Relaxed point defects in BaSm5Al3Si9ON20 (P1)

Each is one defect in a periodic cell, named by the atoms that it adds and removes. Nearby atoms may have rearranged, and its site needn't be the most stable one. Unless it was free, the lattice is the bulk crystal's, which may come from another functional.

One interstitial Br atom (Al6Ba2BrN40O2Si18Sm10, charge -1), loosely relaxed in r2SCAN:
79
Lattice="0.0232 4.7631 -8.2443 6.0986 -9.5139 -0.0011 -6.1661 -4.7451 -8.2446" pbc="T T T"
N -1.244 -7.068 -15.28
N -4.615 -3.11 -14.769
Si -0.118 -6.408 -14.223
N -0.572 -4.757 -13.823
N -4.858 -0.089 -13.708
Sm -3.143 -4.795 -13.636
Al -4.587 -1.889 -13.424
Si -1.564 -1.776 -13.217
Si 0.012 -9.005 -12.729
N -0.096 -7.212 -12.607
N -3.033 -2.294 -12.543
N -3.038 -7.032 -12.399
N -0.079 -2.481 -12.269
Si -0.104 -4.271 -12.197
N 1.476 -4.734 -11.83
N -4.648 -4.76 -11.732
Si -1.589 -6.673 -11.58
Al 1.512 -6.53 -11.532
N -1.374 -4.978 -11.281
N 0.401 -9.494 -11.081
Sm -3.064 0.051 -10.947
Si -0.094 -11.134 -10.711
Si -0.007 -1.698 -10.657
Sm -3.088 -3.384 -10.455
N -1.564 -7.727 -10.263
N -1.567 -1.613 -10.127
N -1.392 1.805 -10.044
Si -0.033 -8.338 -9.801
N 1.227 -7.2 -9.849
Si 0.146 1.084 -9.737
N 1.077 -11.626 -9.615
N 1.1 -2.316 -9.498
Al -1.591 -10.666 -8.41
N 2.903 -0.459 -8.434
N -0.417 -9.144 -8.312
Sm -2.922 -7.781 -8.266
Sm 2.984 -7.222 -8.291
Br -3.131 -5.16 -8.256
O 3.052 -4.78 -8.297
O -3.061 -2.594 -8.26
Al -1.673 -1.313 -8.321
N -3.151 -0.088 -8.329
N 0.02 0.069 -8.265
Si 1.861 -10.954 -8.23
Ba 5.989 -4.913 -8.249
Si 1.413 -1.183 -8.207
Ba 0.114 -4.791 -8.125
N -1.097 -2.345 -6.879
Si -0.141 -8.34 -6.816
Si -0.011 1.064 -6.775
N 1.434 -11.114 -6.566
N 1.427 -7.742 -6.576
N 4.83 -7.262 -6.633
N -1.322 -7.112 -6.56
N 1.536 -1.73 -6.569
Sm 3.091 -3.56 -6.262
Sm -3.046 -3.378 -6.052
Si -0.003 -1.711 -5.83
Sm 2.983 -9.406 -5.574
N -0.481 -0.056 -5.497
N 1.308 -4.861 -5.355
Al 1.501 -6.678 -5.113
Si 4.582 -6.626 -5.033
N 4.634 -4.91 -4.888
N -1.499 -4.844 -4.738
Si 0.062 -4.271 -4.377
N 3.11 -7.142 -4.331
N -0.016 -2.482 -4.215
N 6.055 -7.24 -4.051
N -2.962 -2.276 -3.966
Si -0.043 0.481 -3.879
Si -1.489 -1.928 -3.179
Al 1.602 -1.822 -3.198
N 4.84 -9.748 -2.89
Sm 3.054 -4.799 -2.919
N 0.521 -4.833 -2.772
Sm 3.004 -8.348 -2.106
N 4.509 -6.516 -1.889
N 1.423 -2.606 -1.561

One interstitial Br atom (Al6Ba2BrN40O2Si18Sm10, charge +1), loosely relaxed in r2SCAN:
79
Lattice="0.0232 4.7631 -8.2443 6.0986 -9.5139 -0.0011 -6.1661 -4.7451 -8.2446" pbc="T T T"
N -1.341 -6.932 -15.213
N -4.556 -2.96 -14.794
Si -0.113 -6.424 -14.182
N -0.542 -4.765 -13.788
Sm -3.097 -4.661 -13.792
N -4.771 -0.073 -13.609
Al -4.536 -1.877 -13.341
Si -1.471 -1.814 -13.269
Si 0.069 -8.976 -12.667
N -0.063 -7.193 -12.553
N -2.93 -2.307 -12.538
N 0.005 -2.437 -12.281
N -2.989 -6.971 -12.242
Si -0.038 -4.243 -12.186
N -4.636 -4.678 -11.798
N 1.53 -4.74 -11.836
Si -1.509 -6.632 -11.474
Al 1.57 -6.532 -11.51
N -1.249 -4.949 -11.185
Sm -3.027 -0.005 -11.091
N 0.5 -9.476 -11.036
Si -0.026 -11.125 -10.68
Si 0.047 -1.626 -10.66
Sm -3.071 -3.539 -10.364
N -1.471 -7.668 -10.096
N -1.474 1.833 -10.12
N -1.505 -1.765 -10.046
Si 0.081 -8.32 -9.774
N 1.302 -7.152 -9.8
Si 0.09 1.241 -9.748
N -4.923 -2.148 -9.569
N 1.311 -2.07 -9.579
Ba -0.101 -4.672 -8.468
Br 3.359 -4.715 -8.453
Al -1.633 -10.554 -8.378
Al -1.544 -1.063 -8.378
N -3.173 -0.217 -8.409
N -0.016 -9.348 -8.305
Sm -3.059 -7.12 -8.28
O -3.018 -4.729 -8.302
N 2.991 -0.075 -8.34
N 0.035 0.211 -8.293
Si 1.449 -10.569 -8.248
Sm 3.006 -7.453 -8.223
Ba -5.88 -4.736 -8.154
Si 1.551 -0.974 -8.237
N -1.301 -2.16 -6.947
Si -0.054 -8.4 -6.783
Si 0.045 1.215 -6.809
N 1.419 -11.259 -6.667
N 4.963 -7.068 -6.723
N 1.49 -1.667 -6.65
N -1.246 -7.168 -6.636
N 1.527 -7.964 -6.489
O 1.568 -5.128 -6.374
Sm -3.021 -3.558 -6.248
Sm 3.102 -3.391 -6.004
Si -0.069 -1.62 -5.946
N -0.445 0.055 -5.589
Sm 3.047 -9.621 -5.514
Al 1.591 -6.684 -5.212
Si 4.667 -6.518 -5.111
N -1.433 -4.861 -4.894
N 1.456 -4.814 -4.898
N 4.687 -4.827 -4.819
N 3.214 -7.102 -4.497
Si -0.018 -4.168 -4.317
N -0.054 -2.407 -4.311
N -2.987 -2.329 -4.083
N 6.087 -7.186 -4.045
Si -0.039 0.533 -3.956
Si -1.559 -1.891 -3.25
Al 1.565 -1.721 -3.251
N 4.767 -9.705 -3.086
Sm 3.086 -4.65 -2.764
N 0.425 -4.705 -2.737
Sm 3.062 -8.075 -2.488
N 4.567 -6.37 -1.857
N 1.304 -2.377 -1.563

One interstitial Br atom (Al6Ba2BrN40O2Si18Sm10, atomic moments summing to 0.8 μB), loosely relaxed in r2SCAN:
79
Lattice="0.0232 4.7631 -8.2443 6.0986 -9.5139 -0.0011 -6.1661 -4.7451 -8.2446" pbc="T T T"
N -1.38 -6.936 -15.181
N -4.529 -2.935 -14.796
Si -0.132 -6.436 -14.177
N -0.578 -4.785 -13.772
Sm -3.101 -4.726 -13.799
N -4.769 -0.073 -13.593
Al -4.512 -1.876 -13.321
Si -1.459 -1.821 -13.269
Si 0.073 -8.974 -12.652
N -0.059 -7.197 -12.547
N -2.916 -2.296 -12.52
N -2.989 -6.97 -12.294
N -0.027 -2.438 -12.261
N -2.986 2.383 -12.281
Si -0.053 -4.236 -12.185
N 1.505 -4.758 -11.833
N -4.661 -4.695 -11.768
Si -1.521 -6.638 -11.497
Al 1.548 -6.54 -11.495
N -1.258 -4.96 -11.177
N 0.515 -9.468 -11.021
Sm -3.012 0.025 -11.023
Si -0.023 -11.12 -10.671
Si -0.007 -1.639 -10.655
Sm -3.075 -3.537 -10.376
N -1.489 -7.68 -10.117
N -1.528 -1.801 -9.972
N -1.486 1.929 -10.047
Si 0.065 -8.319 -9.762
N 1.262 -7.131 -9.782
Si 0.056 1.269 -9.726
N -4.917 -2.136 -9.557
N 1.306 -2.027 -9.611
Br 3.661 -4.607 -8.584
Al -1.644 -10.585 -8.372
Ba -0.064 -4.691 -8.435
N -3.2 -0.137 -8.42
N -0.038 -9.352 -8.298
Sm -3.019 -7.14 -8.264
O -3.01 -4.743 -8.3
Al -1.584 -1.007 -8.35
N 2.984 -0.098 -8.301
N 0.038 0.225 -8.281
Si 1.448 -10.539 -8.241
Si 1.531 -0.978 -8.238
Sm 2.909 -7.264 -8.124
Ba -5.751 -4.78 -8.057
N -1.383 -2.069 -6.891
Si -0.056 -8.429 -6.758
O 1.799 -5.487 -6.833
Si 0.07 1.242 -6.811
N 1.401 -11.267 -6.674
N 5.014 -7.027 -6.733
N 1.445 -1.734 -6.679
N -1.234 -7.188 -6.633
N 1.52 -8.07 -6.407
Sm -3.006 -3.568 -6.218
Sm 3.035 -3.538 -6.073
Si -0.09 -1.604 -5.932
N -0.394 0.084 -5.599
Sm 3.055 -9.617 -5.508
Al 1.646 -6.553 -5.357
Si 4.691 -6.508 -5.117
N -1.396 -4.865 -4.972
N 4.696 -4.821 -4.808
N 1.535 -4.771 -4.682
N 3.229 -7.108 -4.562
Si -0.003 -4.173 -4.329
N -0.08 -2.402 -4.301
N 6.106 -7.179 -4.038
Si -0.05 0.541 -3.955
Al 1.567 -1.747 -3.274
N 4.696 -9.687 -3.186
Si -1.583 -1.876 -3.234
Sm 3.068 -4.627 -2.753
N 0.219 -4.702 -2.708
Sm 2.998 -8.031 -2.558
N 4.563 -6.35 -1.869
N 1.362 -2.455 -1.597

One interstitial Br atom (Al6Ba2BrN40O2Si18Sm10, charge +1), relaxed in HSE06:
79
Lattice="0.0232 4.7631 -8.2443 6.0986 -9.5139 -0.0011 -6.1661 -4.7451 -8.2446" pbc="T T T"
N -1.344 -6.933 -15.209
N -4.555 -2.964 -14.793
Si -0.115 -6.419 -14.182
N -0.55 -4.762 -13.787
Sm -3.111 -4.652 -13.788
N -4.77 -0.067 -13.613
Al -4.535 -1.875 -13.341
Si -1.472 -1.818 -13.263
Si 0.069 -8.978 -12.666
N -0.065 -7.192 -12.554
N -2.931 -2.314 -12.532
N 0 -2.436 -12.28
N -2.985 -6.969 -12.243
Si -0.039 -4.242 -12.187
N -4.636 -4.674 -11.806
N 1.533 -4.736 -11.842
Si -1.504 -6.631 -11.476
Al 1.573 -6.532 -11.509
N -1.244 -4.946 -11.176
Sm -3.015 -0.012 -11.094
N 0.51 -9.477 -11.038
Si -0.028 -11.121 -10.683
Si 0.048 -1.623 -10.66
Sm -3.075 -3.532 -10.376
N -1.472 -7.672 -10.099
N -1.475 1.823 -10.13
N -1.508 -1.764 -10.049
Si 0.083 -8.323 -9.777
N 1.309 -7.16 -9.798
Si 0.092 1.24 -9.752
N -4.926 -2.148 -9.571
N 1.313 -2.071 -9.582
Ba -0.097 -4.683 -8.467
Al -1.638 -10.554 -8.379
Br 3.36 -4.727 -8.445
Al -1.546 -1.066 -8.378
N -3.176 -0.216 -8.416
N -0.014 -9.348 -8.305
Sm -3.067 -7.128 -8.279
O -3.03 -4.726 -8.311
N 2.987 -0.068 -8.348
N 0.039 0.212 -8.294
Si 1.444 -10.565 -8.25
Sm 3.005 -7.468 -8.233
Si 1.548 -0.971 -8.239
Ba -5.873 -4.743 -8.143
N -1.302 -2.168 -6.946
Si -0.055 -8.398 -6.78
Si 0.043 1.214 -6.807
N 1.421 -11.25 -6.665
N 4.957 -7.074 -6.722
N -1.252 -7.171 -6.634
N 1.493 -1.657 -6.647
N 1.53 -7.961 -6.491
O 1.589 -5.105 -6.348
Sm -3.02 -3.561 -6.242
Sm 3.109 -3.384 -5.996
Si -0.071 -1.617 -5.946
N -0.458 0.055 -5.591
Sm 3.033 -9.616 -5.507
Al 1.599 -6.685 -5.207
Si 4.668 -6.522 -5.107
N -1.438 -4.862 -4.884
N 1.464 -4.805 -4.906
N 4.685 -4.83 -4.813
N 3.217 -7.112 -4.487
Si -0.015 -4.171 -4.311
N -0.059 -2.406 -4.311
N -2.986 -2.329 -4.092
N 6.084 -7.188 -4.046
Si -0.045 0.53 -3.959
Si -1.558 -1.894 -3.257
Al 1.566 -1.72 -3.251
N 4.759 -9.705 -3.09
Sm 3.091 -4.645 -2.772
N 0.437 -4.705 -2.735
Sm 3.068 -8.074 -2.487
N 4.562 -6.362 -1.865
N 1.31 -2.38 -1.561

One interstitial Br atom (Al6Ba2BrN40O2Si18Sm10, atomic moments summing to 0.8 μB), relaxed in HSE06:
79
Lattice="0.0232 4.7631 -8.2443 6.0986 -9.5139 -0.0011 -6.1661 -4.7451 -8.2446" pbc="T T T"
N -1.382 -6.937 -15.179
N -4.526 -2.941 -14.796
Si -0.132 -6.431 -14.179
N -0.588 -4.783 -13.77
Sm -3.113 -4.725 -13.802
N -4.769 -0.069 -13.599
Al -4.512 -1.876 -13.32
Si -1.462 -1.827 -13.262
Si 0.073 -8.975 -12.652
N -0.062 -7.196 -12.549
N -2.918 -2.308 -12.513
N -2.984 -6.973 -12.303
N -0.035 -2.442 -12.258
N -2.986 2.382 -12.286
Si -0.054 -4.238 -12.184
N 1.512 -4.751 -11.837
N -4.656 -4.694 -11.778
Si -1.519 -6.639 -11.5
Al 1.55 -6.536 -11.495
N -1.258 -4.96 -11.174
N 0.524 -9.466 -11.022
Sm -3.005 0.036 -11.011
Si -0.023 -11.114 -10.67
Si -0.008 -1.637 -10.652
Sm -3.073 -3.545 -10.366
N -1.491 -7.683 -10.119
N -1.483 1.92 -10.058
N -1.537 -1.794 -9.98
Si 0.065 -8.318 -9.765
N 1.263 -7.128 -9.776
Si 0.061 1.263 -9.735
N -4.914 -2.13 -9.559
N 1.303 -2.034 -9.609
Br 3.655 -4.605 -8.583
Al -1.647 -10.584 -8.374
Ba -0.063 -4.706 -8.438
Al -1.589 -1.008 -8.35
N -3.202 -0.124 -8.428
N -0.036 -9.348 -8.298
Sm -3.03 -7.151 -8.27
O -3.01 -4.749 -8.28
N 2.981 -0.092 -8.307
N 0.04 0.225 -8.284
Si 1.446 -10.53 -8.241
Si 1.528 -0.975 -8.24
Sm 2.908 -7.266 -8.13
Ba -5.739 -4.782 -8.049
N -1.386 -2.076 -6.891
Si -0.059 -8.429 -6.754
O 1.82 -5.477 -6.818
Si 0.069 1.24 -6.811
N 1.404 -11.254 -6.67
N 5.012 -7.029 -6.731
N 1.448 -1.725 -6.676
N -1.242 -7.189 -6.632
N 1.522 -8.068 -6.415
Sm -3.007 -3.556 -6.205
Sm 3.045 -3.53 -6.069
Si -0.093 -1.602 -5.936
N -0.406 0.083 -5.603
Sm 3.04 -9.617 -5.502
Al 1.658 -6.558 -5.356
Si 4.693 -6.513 -5.112
N -1.403 -4.867 -4.965
N 4.693 -4.824 -4.801
N 1.534 -4.768 -4.692
N 3.234 -7.122 -4.552
Si -0.009 -4.175 -4.326
N -0.083 -2.404 -4.306
N 6.102 -7.181 -4.035
Si -0.051 0.537 -3.961
Al 1.572 -1.748 -3.277
N 4.692 -9.688 -3.191
Si -1.58 -1.879 -3.242
Sm 3.081 -4.617 -2.75
N 0.245 -4.707 -2.713
Sm 3 -8.032 -2.553
N 4.557 -6.343 -1.876
N 1.365 -2.457 -1.598

One interstitial Br atom (Al6Ba2BrN40O2Si18Sm10, charge -1), relaxed in HSE06:
79
Lattice="0.0232 4.7631 -8.2443 6.0986 -9.5139 -0.0011 -6.1661 -4.7451 -8.2446" pbc="T T T"
N -1.248 -7.064 -15.277
N -4.61 -3.12 -14.761
Si -0.116 -6.405 -14.226
N -0.58 -4.758 -13.826
N -4.854 -0.086 -13.705
Sm -3.156 -4.792 -13.627
Al -4.582 -1.891 -13.42
Si -1.561 -1.781 -13.214
Si 0.011 -9.009 -12.725
N -0.098 -7.213 -12.612
N -3.028 -2.304 -12.533
N -3.034 -7.031 -12.414
N -0.082 -2.483 -12.265
Si -0.107 -4.273 -12.202
N 1.478 -4.732 -11.832
N -4.645 -4.76 -11.738
Si -1.586 -6.679 -11.586
Al 1.517 -6.534 -11.535
N -1.377 -4.981 -11.287
N 0.411 -9.495 -11.08
Sm -3.045 0.054 -10.956
Si -0.09 -11.133 -10.71
Si -0.007 -1.695 -10.655
Sm -3.091 -3.383 -10.453
N -1.568 -7.738 -10.269
N -1.572 -1.614 -10.129
N -1.393 1.8 -10.051
Si -0.031 -8.339 -9.806
N 1.233 -7.202 -9.846
Si 0.149 1.082 -9.74
N 1.085 -11.627 -9.618
N 1.103 -2.311 -9.495
Al -1.595 -10.658 -8.41
N 2.902 -0.436 -8.442
N -0.414 -9.138 -8.313
Sm -2.918 -7.786 -8.272
Sm 2.974 -7.224 -8.291
Br -3.139 -5.158 -8.271
O 3.046 -4.769 -8.307
O -3.065 -2.596 -8.259
Al -1.675 -1.313 -8.32
N -3.152 -0.078 -8.335
N 0.025 0.072 -8.264
Si 1.863 -10.946 -8.233
Ba 5.972 -4.904 -8.218
Si 1.416 -1.169 -8.208
Ba 0.117 -4.787 -8.086
N -1.103 -2.353 -6.878
Si -0.141 -8.338 -6.812
Si -0.01 1.062 -6.769
N 1.441 -11.11 -6.566
N 1.435 -7.75 -6.574
N 4.828 -7.264 -6.635
N -1.323 -7.112 -6.563
N 1.537 -1.726 -6.571
Sm 3.094 -3.558 -6.262
Sm -3.048 -3.385 -6.056
Si -0.005 -1.711 -5.834
Sm 2.962 -9.393 -5.567
N -0.495 -0.059 -5.497
N 1.312 -4.856 -5.355
Al 1.5 -6.677 -5.113
Si 4.584 -6.629 -5.031
N 4.629 -4.912 -4.88
N -1.502 -4.848 -4.731
Si 0.062 -4.275 -4.375
N 3.111 -7.145 -4.328
N -0.018 -2.485 -4.218
N 6.049 -7.243 -4.049
N -2.96 -2.281 -3.982
Si -0.045 0.477 -3.881
Si -1.489 -1.933 -3.188
Al 1.607 -1.826 -3.202
N 4.84 -9.754 -2.888
Sm 3.06 -4.798 -2.908
N 0.53 -4.836 -2.773
Sm 3.008 -8.34 -2.113
N 4.508 -6.512 -1.892
N 1.429 -2.611 -1.562
